Relaxed structures from a DFT study of the bcc Mo(110) / Al-terminated θ-CuAl2(110) junction

They can include metastable forms and reference structures, such as a clean host or a free molecule. Learned potentials proposed many of the starting structures, and made any amorphous part.

The stack (Al44Cu26Mo55), relaxed in r2SCAN under constraints:
125
Lattice="8.2715 0 0 0.3908 9.5909 0 0 0 36" pbc="T T F"
Mo 1.522 0.436 6.5
Mo 4.565 1.308 6.5
Mo 7.608 2.18 6.5
Mo 2.38 3.052 6.5
Mo 5.424 3.924 6.5
Mo 0.195 4.795 6.5
Mo 3.239 5.667 6.5
Mo 6.282 6.539 6.5
Mo 1.054 7.411 6.5
Mo 4.097 8.283 6.5
Mo 7.141 9.155 6.5
Mo 0 0 8.699
Mo 3.043 0.872 8.699
Mo 6.087 1.744 8.699
Mo 0.859 2.616 8.699
Mo 3.902 3.488 8.699
Mo 6.945 4.359 8.699
Mo 1.717 5.231 8.699
Mo 4.76 6.103 8.699
Mo 7.804 6.975 8.699
Mo 2.576 7.847 8.699
Mo 5.619 8.719 8.699
Mo 1.525 0.436 10.913
Mo 4.567 1.299 10.911
Mo 7.606 2.176 10.91
Mo 2.379 3.04 10.898
Mo 5.421 3.919 10.904
Mo 0.195 4.792 10.897
Mo 3.244 5.672 10.897
Mo 6.283 6.544 10.906
Mo 1.054 7.421 10.901
Mo 4.102 8.288 10.912
Mo 7.14 9.162 10.912
Mo 1.716 5.223 13.048
Mo 0.001 0.018 13.126
Mo 3.04 0.858 13.12
Mo 6.083 1.742 13.123
Mo 0.854 2.6 13.096
Mo 3.917 3.474 13.082
Mo 6.935 4.351 13.096
Mo 4.769 6.113 13.09
Mo 7.8 6.989 13.082
Mo 2.588 7.869 13.1
Mo 5.622 8.727 13.141
Mo 2.39 3.046 15.204
Mo 0.199 4.793 15.199
Mo 3.239 5.665 15.168
Mo 1.048 7.395 15.162
Mo 4.544 1.316 15.302
Mo 7.584 2.191 15.307
Mo 5.413 3.919 15.285
Mo 6.303 6.539 15.281
Mo 7.175 9.186 15.307
Mo 1.511 0.444 15.368
Mo 4.118 8.29 15.391
Cu 0.955 2.911 17.292
Al 1.735 5.269 17.276
Al 4.693 6.014 17.294
Al 7.09 4.403 17.375
Cu 7.949 6.811 17.357
Al 2.193 8.002 17.363
Cu 5.848 1.92 17.462
Al 3.715 3.339 17.489
Al 8.087 0.537 17.624
Al 3.284 0.621 17.614
Al 5.94 8.52 17.556
Cu 4.003 7.773 19.076
Cu 1.628 1.659 19.19
Cu 7.621 2.691 19.163
Cu 5.513 3.898 19.176
Cu 3.503 5.239 19.255
Cu 1.497 6.633 19.287
Cu 7.841 8.237 19.298
Al 6.106 6.399 19.607
Al 5.903 0.951 19.702
Al 1.348 4.092 19.814
Al 1.944 8.993 19.973
Al 7.035 4.122 21.195
Al 0.08 1.642 21.292
Al 2.836 1.719 21.321
Al 4.171 4.019 21.291
Al 8.438 6.479 21.309
Al 3.028 6.62 21.289
Al 4.584 8.932 21.26
Al 7.347 8.974 21.535
Al 5.512 1.679 22.453
Al 5.783 6.499 22.473
Al 1.503 4.081 22.599
Al 1.722 8.916 22.658
Cu 3.436 0.502 23.431
Cu 7.644 2.896 23.401
Cu 5.652 4.091 23.381
Cu 3.656 5.312 23.383
Cu 1.629 6.485 23.419
Cu 1.409 1.719 23.465
Cu 7.869 7.655 23.484
Cu 5.828 8.869 23.473
Al 7.57 0.497 24.209
Al 3.532 2.895 24.209
Al 7.766 5.293 24.209
Al 3.728 7.69 24.209
Al 2.033 0.436 25.557
Al 4.837 0.559 25.557
Al 6.266 2.833 25.557
Al 0.799 2.957 25.557
Al 2.228 5.231 25.557
Al 5.032 5.354 25.557
Al 6.461 7.629 25.557
Al 0.994 7.752 25.557
Al 7.57 0.497 26.905
Al 3.532 2.895 26.905
Al 7.766 5.293 26.905
Al 3.728 7.69 26.905
Cu 3.435 0.497 27.707
Cu 1.416 1.696 27.693
Cu 7.668 2.895 27.707
Cu 5.649 4.094 27.693
Cu 3.63 5.293 27.707
Cu 1.611 6.492 27.693
Cu 7.864 7.69 27.707
Cu 5.845 8.889 27.693
Al 5.551 1.696 28.495
Al 1.513 4.094 28.495
Al 5.747 6.492 28.495
Al 1.709 8.889 28.495

The stack (Al44Cu26Mo55), relaxed in r2SCAN under constraints:
125
Lattice="8.2715 0 0 0.3908 9.5909 0 0 0 36" pbc="T T F"
Mo 1.522 0.436 6.5
Mo 4.565 1.308 6.5
Mo 7.608 2.18 6.5
Mo 2.38 3.052 6.5
Mo 5.424 3.924 6.5
Mo 0.195 4.795 6.5
Mo 3.239 5.667 6.5
Mo 6.282 6.539 6.5
Mo 1.054 7.411 6.5
Mo 4.097 8.283 6.5
Mo 7.141 9.155 6.5
Mo 0 0 8.699
Mo 3.043 0.872 8.699
Mo 6.087 1.744 8.699
Mo 0.859 2.616 8.699
Mo 3.902 3.488 8.699
Mo 6.945 4.359 8.699
Mo 1.717 5.231 8.699
Mo 4.76 6.103 8.699
Mo 7.804 6.975 8.699
Mo 2.576 7.847 8.699
Mo 5.619 8.719 8.699
Mo 1.524 0.437 10.913
Mo 4.567 1.299 10.911
Mo 7.605 2.177 10.91
Mo 2.379 3.041 10.898
Mo 5.42 3.92 10.904
Mo 8.466 4.793 10.897
Mo 3.243 5.672 10.898
Mo 6.282 6.545 10.906
Mo 1.053 7.421 10.901
Mo 4.101 8.289 10.912
Mo 7.14 9.162 10.912
Mo 1.715 5.223 13.048
Mo 8.271 0.018 13.126
Mo 3.039 0.858 13.12
Mo 6.082 1.742 13.123
Mo 0.853 2.602 13.096
Mo 3.916 3.474 13.082
Mo 6.934 4.352 13.096
Mo 4.768 6.114 13.09
Mo 7.798 6.99 13.081
Mo 2.588 7.869 13.101
Mo 5.621 8.727 13.142
Mo 2.388 3.046 15.206
Mo 0.197 4.796 15.199
Mo 3.238 5.664 15.167
Mo 1.046 7.395 15.16
Mo 4.543 1.318 15.305
Mo 7.582 2.195 15.306
Mo 5.41 3.922 15.284
Mo 6.301 6.542 15.281
Mo 7.175 9.187 15.308
Mo 1.507 0.448 15.367
Mo 4.114 8.293 15.393
Cu 0.947 2.931 17.292
Al 1.729 5.29 17.277
Al 4.686 6.03 17.293
Al 7.081 4.418 17.373
Cu 7.939 6.826 17.357
Al 2.168 8.029 17.366
Cu 5.845 1.949 17.463
Al 3.708 3.358 17.493
Al 3.272 0.637 17.614
Al 8.082 0.563 17.63
Al 5.931 8.541 17.556
Cu 3.991 7.799 19.068
Cu 1.629 1.689 19.194
Cu 7.618 2.716 19.167
Cu 5.507 3.915 19.182
Cu 3.5 5.262 19.258
Cu 1.492 6.653 19.288
Cu 7.831 8.255 19.295
Al 6.094 6.42 19.609
Al 5.891 0.982 19.703
Al 1.345 4.115 19.82
Al 1.931 9.018 19.971
Al 7.033 4.15 21.198
Al 0.079 1.672 21.297
Al 2.836 1.75 21.323
Al 4.171 4.05 21.299
Al 8.433 6.508 21.31
Al 3.026 6.65 21.287
Al 4.58 8.961 21.257
Al 7.345 9.004 21.532
Al 5.511 1.712 22.458
Al 5.78 6.532 22.474
Al 1.501 4.112 22.605
Al 1.72 8.948 22.657
Cu 3.434 0.532 23.432
Cu 7.642 2.928 23.404
Cu 5.651 4.125 23.387
Cu 3.655 5.345 23.385
Cu 1.627 6.518 23.419
Cu 1.408 1.75 23.468
Cu 7.867 7.687 23.484
Cu 5.827 8.901 23.474
Al 7.569 0.529 24.211
Al 3.531 2.927 24.211
Al 7.764 5.325 24.211
Al 3.726 7.722 24.211
Al 2.031 0.467 25.559
Al 4.835 0.591 25.559
Al 6.264 2.865 25.559
Al 0.797 2.989 25.559
Al 2.226 5.263 25.559
Al 5.03 5.386 25.559
Al 6.46 7.661 25.559
Al 0.992 7.784 25.559
Al 7.569 0.529 26.907
Al 3.531 2.927 26.907
Al 7.764 5.325 26.907
Al 3.726 7.722 26.907
Cu 3.433 0.529 27.708
Cu 1.414 1.728 27.695
Cu 7.666 2.927 27.708
Cu 5.647 4.126 27.695
Cu 3.628 5.325 27.708
Cu 1.609 6.523 27.695
Cu 7.862 7.722 27.708
Cu 5.843 8.921 27.695
Al 5.55 1.728 28.496
Al 1.512 4.126 28.496
Al 5.745 6.523 28.496
Al 1.707 8.921 28.496

The stack (Al44Cu26Mo55), relaxed in r2SCAN under constraints:
125
Lattice="8.2715 0 0 0.3908 9.5909 0 0 0 36" pbc="T T F"
Mo 1.522 0.436 6.5
Mo 4.565 1.308 6.5
Mo 7.608 2.18 6.5
Mo 2.38 3.052 6.5
Mo 5.424 3.924 6.5
Mo 0.195 4.795 6.5
Mo 3.239 5.667 6.5
Mo 6.282 6.539 6.5
Mo 1.054 7.411 6.5
Mo 4.097 8.283 6.5
Mo 7.141 9.155 6.5
Mo 0 0 8.699
Mo 3.043 0.872 8.699
Mo 6.087 1.744 8.699
Mo 0.859 2.616 8.699
Mo 3.902 3.488 8.699
Mo 6.945 4.359 8.699
Mo 1.717 5.231 8.699
Mo 4.76 6.103 8.699
Mo 7.804 6.975 8.699
Mo 2.576 7.847 8.699
Mo 5.619 8.719 8.699
Mo 1.523 0.434 10.912
Mo 4.566 1.3 10.91
Mo 7.605 2.176 10.91
Mo 2.379 3.04 10.9
Mo 5.42 3.918 10.905
Mo 0.195 4.792 10.897
Mo 3.243 5.67 10.9
Mo 6.281 6.543 10.906
Mo 1.053 7.419 10.901
Mo 4.1 8.286 10.912
Mo 7.138 9.161 10.911
Mo 8.268 0.012 13.119
Mo 3.043 0.856 13.118
Mo 6.084 1.741 13.127
Mo 0.852 2.599 13.098
Mo 3.916 3.476 13.083
Mo 6.936 4.351 13.093
Mo 1.72 5.221 13.057
Mo 4.764 6.11 13.095
Mo 7.798 6.985 13.081
Mo 2.585 7.861 13.104
Mo 5.621 8.722 13.136
Mo 2.387 3.039 15.215
Mo 0.196 4.792 15.199
Mo 3.227 5.658 15.199
Mo 1.044 7.396 15.175
Mo 4.556 1.312 15.296
Mo 7.587 2.196 15.319
Mo 5.424 3.928 15.285
Mo 6.301 6.545 15.275
Mo 7.167 9.178 15.302
Mo 1.493 0.437 15.351
Mo 4.12 8.292 15.379
Al 1.667 5.242 17.319
Al 4.712 6.077 17.31
Cu 1.043 2.777 17.354
Al 3.765 3.467 17.412
Al 7.114 4.401 17.372
Cu 7.923 6.838 17.37
Al 2.248 8.003 17.353
Al 3.06 0.828 17.524
Cu 5.843 1.996 17.492
Al 5.883 8.575 17.536
Al 8.104 0.523 17.591
Cu 3.978 7.81 19.122
Cu 7.668 2.734 19.161
Cu 5.538 4.037 19.186
Cu 3.442 5.293 19.246
Cu 1.472 6.706 19.294
Cu 7.857 8.304 19.305
Cu 4.005 2.059 19.562
Al 6.126 6.479 19.609
Al 6.153 0.882 19.659
Al 1.6 3.681 19.701
Al 1.936 9.232 19.831
Al 7.03 4.21 21.19
Al 4.496 9.094 21.194
Al 8.207 1.703 21.335
Al 4.107 4.064 21.279
Al 8.396 6.543 21.309
Al 2.973 6.701 21.278
Al 2.58 1.737 21.445
Al 7.251 8.971 21.564
Al 5.42 1.736 22.419
Al 1.377 4.151 22.52
Al 5.689 6.56 22.483
Al 1.634 8.985 22.583
Cu 3.336 0.555 23.446
Cu 7.534 2.965 23.408
Cu 5.541 4.146 23.365
Cu 3.542 5.358 23.357
Cu 1.539 6.554 23.412
Cu 1.288 1.776 23.51
Cu 7.774 7.708 23.5
Cu 5.721 8.931 23.461
Al 7.467 0.555 24.209
Al 3.429 2.953 24.209
Al 7.662 5.35 24.209
Al 3.624 7.748 24.209
Al 1.929 0.493 25.557
Al 4.733 0.617 25.557
Al 6.162 2.891 25.557
Al 0.695 3.014 25.557
Al 2.124 5.289 25.557
Al 4.928 5.412 25.557
Al 6.358 7.687 25.557
Al 0.89 7.81 25.557
Al 7.467 0.555 26.905
Al 3.429 2.953 26.905
Al 7.662 5.35 26.905
Al 3.624 7.748 26.905
Cu 3.331 0.555 27.706
Cu 1.312 1.754 27.693
Cu 7.565 2.953 27.706
Cu 5.545 4.152 27.693
Cu 3.526 5.35 27.706
Cu 1.507 6.549 27.693
Cu 7.76 7.748 27.706
Cu 5.741 8.947 27.693
Al 5.448 1.754 28.494
Al 1.41 4.152 28.494
Al 5.643 6.549 28.494
Al 1.605 8.947 28.494

The stack (Al44Cu26Mo55), relaxed in r2SCAN under constraints:
125
Lattice="8.2715 0 0 0.3908 9.5909 0 0 0 36" pbc="T T F"
Mo 1.522 0.436 6.5
Mo 4.565 1.308 6.5
Mo 7.608 2.18 6.5
Mo 2.38 3.052 6.5
Mo 5.424 3.924 6.5
Mo 0.195 4.795 6.5
Mo 3.239 5.667 6.5
Mo 6.282 6.539 6.5
Mo 1.054 7.411 6.5
Mo 4.097 8.283 6.5
Mo 7.141 9.155 6.5
Mo 0 0 8.699
Mo 3.043 0.872 8.699
Mo 6.087 1.744 8.699
Mo 0.859 2.616 8.699
Mo 3.902 3.488 8.699
Mo 6.945 4.359 8.699
Mo 1.717 5.231 8.699
Mo 4.76 6.103 8.699
Mo 7.804 6.975 8.699
Mo 2.576 7.847 8.699
Mo 5.619 8.719 8.699
Mo 1.519 0.435 10.902
Mo 4.566 1.309 10.903
Mo 7.61 2.184 10.902
Mo 2.382 3.057 10.907
Mo 5.425 3.928 10.904
Mo 8.466 4.801 10.91
Mo 3.241 5.668 10.909
Mo 6.281 6.538 10.908
Mo 1.054 7.407 10.908
Mo 4.095 8.28 10.905
Mo 7.138 9.149 10.905
Mo 3.045 0.877 13.088
Mo 6.078 1.743 13.081
Mo 0.862 2.631 13.094
Mo 3.899 3.491 13.105
Mo 6.952 4.376 13.096
Mo 1.726 5.236 13.12
Mo 4.767 6.097 13.113
Mo 7.809 6.971 13.124
Mo 2.567 7.834 13.108
Mo 5.616 8.707 13.093
Mo 8.656 9.587 13.085
Mo 1.517 0.451 15.208
Mo 7.601 2.188 15.221
Mo 4.077 8.268 15.233
Mo 4.544 1.301 15.253
Mo 2.412 3.059 15.283
Mo 5.436 3.916 15.256
Mo 0.269 4.826 15.288
Mo 3.243 5.65 15.314
Mo 6.26 6.541 15.344
Mo 1.029 7.41 15.304
Mo 7.119 9.157 15.26
Al 0.062 0.049 17.306
Cu 0.754 2.505 17.33
Al 7.013 4.284 17.312
Cu 2.589 8.073 17.347
Al 2.859 0.988 17.394
Al 6.152 1.742 17.376
Cu 4.114 3.368 17.44
Al 5.465 8.816 17.364
Al 4.708 6.061 17.545
Al 1.928 4.951 17.603
Al 7.739 7.005 17.56
Cu 6.554 0.014 19.207
Cu 4.514 1.415 19.208
Cu 2.433 2.698 19.199
Cu 0.247 3.845 19.275
Cu 2.959 6.783 19.326
Cu 0.844 8.343 19.27
Cu 6.543 5.414 19.354
Al 0.374 1.337 19.798
Al 4.312 4.314 19.782
Al 4.736 8.473 19.946
Al 0.633 6.084 20.061
Al 3.038 1.257 21.237
Al 5.908 1.35 21.29
Al 7.139 3.755 21.31
Al 7.542 8.4 21.305
Al 1.693 3.721 21.352
Al 2.095 8.489 21.355
Al 5.941 6.236 21.522
Al 3.15 5.98 21.595
Al 0.284 1.304 22.603
Al 4.539 3.706 22.558
Al 0.467 6.09 22.745
Al 4.693 8.497 22.68
Cu 6.433 0.112 23.448
Cu 4.424 1.316 23.448
Cu 2.409 2.488 23.442
Cu 0.371 3.665 23.508
Cu 6.637 4.882 23.519
Cu 2.582 7.324 23.545
Cu 0.57 8.52 23.495
Cu 4.611 6.094 23.581
Al 2.297 0.104 24.284
Al 6.531 2.502 24.284
Al 2.493 4.899 24.284
Al 6.726 7.297 24.284
Al 5.031 0.042 25.632
Al 7.835 0.166 25.632
Al 0.993 2.44 25.632
Al 3.797 2.563 25.632
Al 5.226 4.838 25.632
Al 8.03 4.961 25.632
Al 1.188 7.236 25.632
Al 3.992 7.359 25.632
Al 2.297 0.104 26.98
Al 6.531 2.502 26.98
Al 2.493 4.899 26.98
Al 6.726 7.297 26.98
Cu 6.433 0.104 27.782
Cu 4.414 1.303 27.769
Cu 2.395 2.502 27.782
Cu 0.376 3.701 27.769
Cu 6.628 4.899 27.782
Cu 4.609 6.098 27.769
Cu 2.59 7.297 27.782
Cu 0.571 8.496 27.769
Al 0.278 1.303 28.57
Al 4.512 3.701 28.57
Al 0.474 6.098 28.57
Al 4.707 8.496 28.57

The stack (Al44Cu26Mo55), relaxed in r2SCAN under constraints:
125
Lattice="8.2715 0 0 0.3908 9.5909 0 0 0 36" pbc="T T F"
Mo 1.522 0.436 6.5
Mo 4.565 1.308 6.5
Mo 7.608 2.18 6.5
Mo 2.38 3.052 6.5
Mo 5.424 3.924 6.5
Mo 0.195 4.795 6.5
Mo 3.239 5.667 6.5
Mo 6.282 6.539 6.5
Mo 1.054 7.411 6.5
Mo 4.097 8.283 6.5
Mo 7.141 9.155 6.5
Mo 0 0 8.699
Mo 3.043 0.872 8.699
Mo 6.087 1.744 8.699
Mo 0.859 2.616 8.699
Mo 3.902 3.488 8.699
Mo 6.945 4.359 8.699
Mo 1.717 5.231 8.699
Mo 4.76 6.103 8.699
Mo 7.804 6.975 8.699
Mo 2.576 7.847 8.699
Mo 5.619 8.719 8.699
Mo 1.526 0.425 10.908
Mo 4.565 1.312 10.897
Mo 7.615 2.175 10.902
Mo 2.379 3.053 10.905
Mo 5.422 3.93 10.896
Mo 0.199 4.796 10.908
Mo 3.233 5.68 10.906
Mo 6.285 6.541 10.906
Mo 1.054 7.411 10.913
Mo 4.092 8.284 10.907
Mo 7.142 9.152 10.902
Mo 3.043 0.865 13.091
Mo 6.104 1.753 13.072
Mo 0.866 2.596 13.092
Mo 3.9 3.517 13.067
Mo 6.964 4.357 13.097
Mo 1.707 5.237 13.12
Mo 4.749 6.121 13.085
Mo 7.817 6.974 13.12
Mo 5.605 8.729 13.087
Mo 0.406 9.581 13.112
Mo 2.571 7.844 13.151
Mo 4.61 1.365 15.171
Mo 2.388 3.047 15.223
Mo 5.454 3.963 15.216
Mo 6.252 6.569 15.206
Mo 7.145 9.188 15.234
Mo 1.51 0.407 15.294
Mo 7.597 2.133 15.307
Mo 8.442 4.707 15.266
Mo 3.217 5.678 15.314
Mo 4.145 8.285 15.331
Mo 0.984 7.376 15.396
Al 3.228 0.837 17.251
Al 3.947 3.384 17.289
Cu 1.122 2.588 17.409
Al 1.724 5.181 17.44
Al 4.829 5.91 17.411
Cu 7.487 5.991 17.384
Al 8.238 0.061 17.495
Cu 5.951 1.15 17.496
Al 6.774 3.588 17.54
Al 2.585 7.89 17.511
Al 6.214 8.19 17.501
Cu 0.548 7.051 19.028
Cu 4.394 8.954 19.097
Cu 1.833 0.778 19.219
Cu 7.874 1.955 19.198
Cu 8.428 4.419 19.166
Cu 4.347 1.903 19.294
Cu 4.645 4.409 19.382
Al 2.279 3.308 19.723
Al 6.511 6.013 19.695
Al 6.232 0.27 19.845
Al 2.413 7.973 20.209
Al 7.513 3.343 21.235
Al 0.889 5.643 21.201
Al 0.48 0.779 21.287
Al 3.289 0.78 21.268
Al 3.611 5.639 21.287
Al 5.042 7.95 21.315
Al 7.858 7.992 21.318
Al 4.715 3.1 21.444
Al 2.052 3.255 22.509
Al 6.274 5.664 22.465
Al 6.094 0.821 22.631
Al 2.221 8.05 22.811
Cu 8.218 2.067 23.378
Cu 6.204 3.265 23.416
Cu 2.129 5.619 23.432
Cu 8.373 6.809 23.419
Cu 4.365 9.247 23.415
Cu 1.961 0.884 23.453
Cu 4.17 4.462 23.454
Cu 6.377 8.032 23.473
Al 4.066 2.051 24.209
Al 8.299 4.449 24.209
Al 4.261 6.847 24.209
Al 8.494 9.245 24.209
Al 6.799 1.99 25.557
Al 1.332 2.113 25.557
Al 2.761 4.387 25.557
Al 5.565 4.511 25.557
Al 6.995 6.785 25.557
Al 1.527 6.909 25.557
Al 2.957 9.183 25.557
Al 5.761 9.306 25.557
Al 4.066 2.051 26.905
Al 8.299 4.449 26.905
Al 4.261 6.847 26.905
Al 8.494 9.245 26.905
Cu 1.949 0.853 27.693
Cu 8.201 2.051 27.706
Cu 6.182 3.25 27.693
Cu 4.163 4.449 27.706
Cu 2.144 5.648 27.693
Cu 8.397 6.847 27.706
Cu 6.378 8.046 27.693
Cu 4.359 9.245 27.706
Al 6.085 0.853 28.494
Al 2.046 3.25 28.494
Al 6.28 5.648 28.494
Al 2.242 8.046 28.494

One of the parted halves (Mo55), relaxed in r2SCAN with the first 22 atoms held:
55
Lattice="8.2715 0 0 0.3908 9.5909 0 0 0 36" pbc="T T F"
Mo 1.522 0.436 6.5
Mo 4.565 1.308 6.5
Mo 7.608 2.18 6.5
Mo 2.38 3.052 6.5
Mo 5.424 3.924 6.5
Mo 0.195 4.795 6.5
Mo 3.239 5.667 6.5
Mo 6.282 6.539 6.5
Mo 1.054 7.411 6.5
Mo 4.097 8.283 6.5
Mo 7.141 9.155 6.5
Mo 0 0 8.699
Mo 3.043 0.872 8.699
Mo 6.087 1.744 8.699
Mo 0.859 2.616 8.699
Mo 3.902 3.488 8.699
Mo 6.945 4.359 8.699
Mo 1.717 5.231 8.699
Mo 4.76 6.103 8.699
Mo 7.804 6.975 8.699
Mo 2.576 7.847 8.699
Mo 5.619 8.719 8.699
Mo 1.521 0.436 10.901
Mo 4.565 1.308 10.901
Mo 7.608 2.18 10.901
Mo 2.38 3.052 10.901
Mo 5.423 3.923 10.901
Mo 0.195 4.795 10.901
Mo 3.238 5.668 10.901
Mo 6.282 6.539 10.901
Mo 1.054 7.411 10.901
Mo 4.097 8.283 10.901
Mo 7.14 9.155 10.901
Mo 0 0 13.121
Mo 3.043 0.872 13.121
Mo 6.087 1.744 13.122
Mo 0.858 2.615 13.121
Mo 3.902 3.488 13.121
Mo 6.945 4.36 13.122
Mo 1.717 5.231 13.122
Mo 4.76 6.103 13.121
Mo 7.803 6.975 13.121
Mo 2.575 7.847 13.121
Mo 5.619 8.719 13.122
Mo 1.521 0.437 15.195
Mo 4.564 1.308 15.195
Mo 7.608 2.179 15.195
Mo 2.379 3.051 15.195
Mo 5.423 3.923 15.195
Mo 0.195 4.796 15.195
Mo 3.239 5.666 15.195
Mo 6.281 6.539 15.196
Mo 1.054 7.411 15.195
Mo 4.096 8.283 15.195
Mo 7.14 9.154 15.195

One of the parted halves (Al40Cu24), relaxed in r2SCAN with the first 28 atoms held:
64
Lattice="8.2715 0 0 0.3908 9.5909 0 0 0 36" pbc="T T F"
Al 2.297 0.104 24.284
Al 6.531 2.502 24.284
Al 2.493 4.899 24.284
Al 6.726 7.297 24.284
Al 5.031 0.042 25.632
Al 7.835 0.166 25.632
Al 0.993 2.44 25.632
Al 3.797 2.563 25.632
Al 5.226 4.838 25.632
Al 8.03 4.961 25.632
Al 1.188 7.236 25.632
Al 3.992 7.359 25.632
Al 2.297 0.104 26.98
Al 6.531 2.502 26.98
Al 2.493 4.899 26.98
Al 6.726 7.297 26.98
Cu 6.433 0.104 27.782
Cu 4.414 1.303 27.769
Cu 2.395 2.502 27.782
Cu 0.376 3.701 27.769
Cu 6.628 4.899 27.782
Cu 4.609 6.098 27.769
Cu 2.59 7.297 27.782
Cu 0.571 8.496 27.769
Al 0.278 1.303 28.57
Al 4.512 3.701 28.57
Al 0.474 6.098 28.57
Al 4.707 8.496 28.57
Al 2.297 0.104 18.709
Al 6.531 2.502 18.709
Al 2.493 4.9 18.709
Al 6.726 7.298 18.709
Cu 4.414 1.304 19.239
Cu 0.376 3.701 19.239
Cu 4.609 6.099 19.239
Cu 0.571 8.496 19.239
Cu 6.433 0.104 19.258
Cu 2.395 2.502 19.259
Cu 6.628 4.9 19.259
Cu 2.59 7.297 19.259
Al 0.278 1.303 19.978
Al 4.511 3.701 19.978
Al 0.474 6.098 19.978
Al 4.707 8.497 19.978
Al 3.021 1.255 21.376
Al 5.807 1.352 21.376
Al 1.769 3.749 21.376
Al 7.254 3.652 21.376
Al 3.216 6.05 21.376
Al 6.002 6.147 21.376
Al 7.45 8.448 21.376
Al 1.964 8.545 21.376
Al 0.278 1.303 22.689
Al 4.512 3.701 22.688
Al 0.474 6.098 22.688
Al 4.707 8.496 22.688
Cu 6.433 0.104 23.493
Cu 4.414 1.303 23.516
Cu 2.395 2.502 23.493
Cu 0.376 3.701 23.517
Cu 6.628 4.9 23.493
Cu 4.609 6.098 23.517
Cu 2.59 7.297 23.493
Cu 0.571 8.496 23.516
